Relaxed crystal structures

Y2In3N5 (P63/mmc), relaxed in r2SCAN:
{"group": "P6_3/mmc", "cell": {"a": 3.387, "c": 27.174}, "sites": [["Y", "4f", "1/3", "2/3", 0.0993], ["In", "2a", 0, 0, 0], ["In", "4f", "1/3", "2/3", 0.6985], ["N", "2c", "1/3", "2/3", 0.25], ["N", "4e", 0, 0, 0.1496], ["N", "4f", "1/3", "2/3", 0.549]]}

Y2In3N5 (R-3m), relaxed in r2SCAN:
{"group": "R-3m", "cell": {"a": 3.394, "c": 40.292}, "sites": [["In", "3a", 0, 0, 0], ["N", "6c", 0, 0, 0.1008], ["In", "6c", 0, 0, 0.1996], ["N", "6c", 0, 0, 0.3003], ["Y", "6c", 0, 0, 0.4002], ["N", "3b", 0, 0, 0.5]]}

Y2In3N5 (R3m), relaxed in r2SCAN:
{"group": "R3m", "cell": {"a": 3.519, "c": 43.163}, "sites": [["N", "3a", 0, 0, 0], ["Y", "3a", 0, 0, 0.3548], ["N", "3a", 0, 0, 0.7299], ["Y", "3a", 0, 0, 0.0878], ["N", "3a", 0, 0, 0.461], ["In", "3a", 0, 0, 0.8166], ["N", "3a", 0, 0, 0.8654], ["In", "3a", 0, 0, 0.5505], ["N", "3a", 0, 0, 0.5993], ["In", "3a", 0, 0, 0.9514]]}

Y2In3N5 (P3m1), relaxed in r2SCAN:
{"group": "P3m1", "cell": {"a": 3.507, "c": 114.465}, "sites": [["N", "1a", 0, 0, 0], ["N", "1c", "2/3", "1/3", 0.023], ["N", "1b", "1/3", "2/3", 0.0472], ["N", "1a", 0, 0, 0.0716], ["N", "1c", "2/3", "1/3", 0.0962], ["N", "1b", "1/3", "2/3", 0.1207], ["N", "1a", 0, 0, 0.1452], ["N", "1c", "2/3", "1/3", 0.1698], ["N", "1b", "1/3", "2/3", 0.1943], ["N", "1a", 0, 0, 0.2189], ["N", "1c", "2/3", "1/3", 0.2434], ["N", "1b", "1/3", "2/3", 0.2679], ["N", "1a", 0, 0, 0.2925], ["N", "1c", "2/3", "1/3", 0.3171], ["N", "1b", "1/3", "2/3", 0.3417], ["N", "1a", 0, 0, 0.3665], ["N", "1c", "2/3", "1/3", 0.391], ["N", "1a", 0, 0, 0.4187], ["N", "1c", "2/3", "1/3", 0.4442], ["N", "1a", 0, 0, 0.4696], ["N", "1c", "2/3", "1/3", 0.495], ["N", "1b", "1/3", "2/3", 0.5203], ["N", "1a", 0, 0, 0.5457], ["N", "1b", "1/3", "2/3", 0.5709], ["N", "1a", 0, 0, 0.5962], ["N", "1b", "1/3", "2/3", 0.6214], ["N", "1a", 0, 0, 0.6467], ["N", "1b", "1/3", "2/3", 0.6719], ["N", "1a", 0, 0, 0.6972], ["N", "1b", "1/3", "2/3", 0.7224], ["N", "1a", 0, 0, 0.7477], ["N", "1b", "1/3", "2/3", 0.7729], ["N", "1a", 0, 0, 0.7982], ["N", "1b", "1/3", "2/3", 0.8234], ["N", "1a", 0, 0, 0.8486], ["N", "1b", "1/3", "2/3", 0.8739], ["N", "1a", 0, 0, 0.8991], ["N", "1b", "1/3", "2/3", 0.9244], ["N", "1a", 0, 0, 0.9496], ["N", "1b", "1/3", "2/3", 0.9748], ["Y", "1b", "1/3", "2/3", 0.0089], ["Y", "1a", 0, 0, 0.0339], ["Y", "1c", "2/3", "1/3", 0.0586], ["Y", "1b", "1/3", "2/3", 0.0831], ["Y", "1a", 0, 0, 0.1077], ["Y", "1c", "2/3", "1/3", 0.1322], ["Y", "1b", "1/3", "2/3", 0.1568], ["Y", "1a", 0, 0, 0.1813], ["Y", "1c", "2/3", "1/3", 0.2058], ["Y", "1b", "1/3", "2/3", 0.2304], ["Y", "1a", 0, 0, 0.2549], ["Y", "1c", "2/3", "1/3", 0.2795], ["Y", "1b", "1/3", "2/3", 0.304], ["Y", "1a", 0, 0, 0.3284], ["Y", "1c", "2/3", "1/3", 0.3528], ["Y", "1b", "1/3", "2/3", 0.3772], ["In", "1a", 0, 0, 0.4002], ["In", "1c", "2/3", "1/3", 0.4256], ["In", "1a", 0, 0, 0.4509], ["In", "1c", "2/3", "1/3", 0.4762], ["In", "1b", "1/3", "2/3", 0.5015], ["In", "1a", 0, 0, 0.5269], ["In", "1b", "1/3", "2/3", 0.5521], ["In", "1a", 0, 0, 0.5774], ["In", "1b", "1/3", "2/3", 0.6026], ["In", "1a", 0, 0, 0.6279], ["In", "1b", "1/3", "2/3", 0.6531], ["In", "1a", 0, 0, 0.6783], ["In", "1b", "1/3", "2/3", 0.7036], ["In", "1a", 0, 0, 0.7288], ["In", "1b", "1/3", "2/3", 0.7541], ["In", "1a", 0, 0, 0.7793], ["In", "1b", "1/3", "2/3", 0.8045], ["In", "1a", 0, 0, 0.8298], ["In", "1b", "1/3", "2/3", 0.855], ["In", "1a", 0, 0, 0.8802], ["In", "1b", "1/3", "2/3", 0.9055], ["In", "1a", 0, 0, 0.9308], ["In", "1b", "1/3", "2/3", 0.9561], ["In", "1a", 0, 0, 0.9816]]}

Y2In3N5 (P2/m), relaxed in r2SCAN:
{"group": "P2/m", "cell": {"a": 6.006, "b": 3.494, "c": 14.598, "beta": 98.54}, "sites": [["N", "1a", 0, 0, 0], ["N", "1e", 0.5, 0.5, 0], ["Y", "2n", 0.8637, 0.5, 0.0945], ["Y", "2m", 0.3813, 0, 0.1018], ["N", "2m", 0.7486, 0, 0.1956], ["N", "2n", 0.2252, 0.5, 0.1828], ["In", "2m", 0.105, 0, 0.2574], ["In", "2m", 0.658, 0, 0.3378], ["N", "2m", 0.3254, 0, 0.3854], ["N", "2n", 0.8289, 0.5, 0.4063], ["In", "2n", 0.2062, 0.5, 0.4489]]}

Y2In3N5 (Cmc21), relaxed in r2SCAN:
{"group": "Cmc2_1", "cell": {"a": 18.36, "b": 6.37, "c": 5.645}, "sites": [["In", "4a", 0, 0.3341, 0], ["In", "8b", 0.2012, 0.3315, -0.0032], ["Y", "8b", 0.3977, 0.3231, -0.0064], ["N", "4a", 0, 0.3431, 0.3858], ["N", "8b", 0.2049, 0.3452, 0.3815], ["N", "8b", 0.3999, 0.3302, 0.3996]]}

Y2In3N5 (R3m), relaxed in r2SCAN:
{"group": "R3m", "cell": {"a": 3.498, "c": 44.045}, "sites": [["N", "3a", 0, 0, 0], ["Y", "3a", 0, 0, 0.368], ["N", "3a", 0, 0, 0.729], ["Y", "3a", 0, 0, 0.0995], ["N", "3a", 0, 0, 0.4569], ["N", "3a", 0, 0, 0.4909], ["In", "3a", 0, 0, 0.8428], ["N", "3a", 0, 0, 0.8913], ["In", "3a", 0, 0, 0.5765], ["In", "3a", 0, 0, 0.6406]]}

Y2In3N5 (R3m), relaxed in r2SCAN:
{"group": "R3m", "cell": {"a": 3.505, "c": 47.223}, "sites": [["N", "3a", 0, 0, 0], ["Y", "3a", 0, 0, 0.3599], ["N", "3a", 0, 0, 0.7219], ["Y", "3a", 0, 0, 0.0862], ["N", "3a", 0, 0, 0.4466], ["In", "3a", 0, 0, 0.8096], ["In", "3a", 0, 0, 0.1985], ["N", "3a", 0, 0, 0.247], ["In", "3a", 0, 0, 0.9272], ["N", "3a", 0, 0, 0.9735]]}

Y2In3N5 (P31m), relaxed in r2SCAN:
{"group": "P31m", "cell": {"a": 6.088, "c": 34.284}, "sites": [["N", "2b", "1/3", "2/3", 0], ["Y", "3c", 0.6336, 0, 0.0348], ["N", "3c", 0.3302, 0, 0.0731], ["Y", "1a", 0, 0, 0.115], ["Y", "2b", "1/3", "2/3", 0.1181], ["N", "3c", 0.6656, 0, 0.1547], ["Y", "3c", 0.3351, 0, 0.1991], ["N", "1a", 0, 0, 0.2375], ["N", "2b", "1/3", "2/3", 0.236], ["Y", "3c", 0.6764, 0, 0.2811], ["N", "3c", 0.3702, 0, 0.3181], ["Y", "2b", "1/3", "2/3", 0.3576], ["N", "3c", 0.6483, 0, 0.4069], ["In", "3c", 0.3174, 0, 0.4309], ["N", "3c", 0.3304, 0, 0.4942], ["In", "3c", 0.6647, 0, 0.5147], ["N", "3c", 0.6661, 0, 0.5781], ["In", "3c", 0.333, 0, 0.5987], ["N", "3c", 0.3332, 0, 0.6621], ["In", "3c", 0.6665, 0, 0.6827], ["N", "3c", 0.6663, 0, 0.7461], ["In", "3c", 0.3329, 0, 0.7666], ["N", "3c", 0.3304, 0, 0.8301], ["In", "3c", 0.6618, 0, 0.8508], ["N", "3c", 0.6615, 0, 0.9146], ["In", "1a", 0, 0, 0.9263], ["In", "2b", "1/3", "2/3", 0.9397]]}

Y2In3N5 (Cmc21), relaxed in r2SCAN:
{"group": "Cmc2_1", "cell": {"a": 3.474, "b": 32.678, "c": 5.417}, "sites": [["In", "4a", 0, 0.0322, 0.0282], ["N", "4a", 0, 0.0308, 0.424], ["In", "4a", 0, 0.5656, 0.525], ["N", "4a", 0, 0.5667, 0.9227], ["In", "4a", 0, 0.629, 0.0322], ["N", "4a", 0, 0.6282, 0.4308], ["Y", "4a", 0, 0.1703, 0.5117], ["N", "4a", 0, 0.1717, 0.9556], ["Y", "4a", 0, 0.7256, 0.0154], ["N", "4a", 0, 0.7263, 0.4566]]}

Y2In3N5 (R3m), relaxed in r2SCAN:
{"group": "R3m", "cell": {"a": 3.52, "c": 86.104}, "sites": [["Y", "3a", 0, 0, 0], ["Y", "3a", 0, 0, 0.0987], ["Y", "3a", 0, 0, 0.399], ["Y", "3a", 0, 0, 0.6995], ["In", "3a", 0, 0, 0.1677], ["In", "3a", 0, 0, 0.2351], ["In", "3a", 0, 0, 0.3024], ["In", "3a", 0, 0, 0.4673], ["In", "3a", 0, 0, 0.5347], ["In", "3a", 0, 0, 0.6021], ["N", "3a", 0, 0, 0.0456], ["N", "3a", 0, 0, 0.1431], ["N", "3a", 0, 0, 0.2104], ["N", "3a", 0, 0, 0.2779], ["N", "3a", 0, 0, 0.3461], ["N", "3a", 0, 0, 0.4429], ["N", "3a", 0, 0, 0.51], ["N", "3a", 0, 0, 0.5774], ["N", "3a", 0, 0, 0.6471], ["N", "3a", 0, 0, 0.745]]}
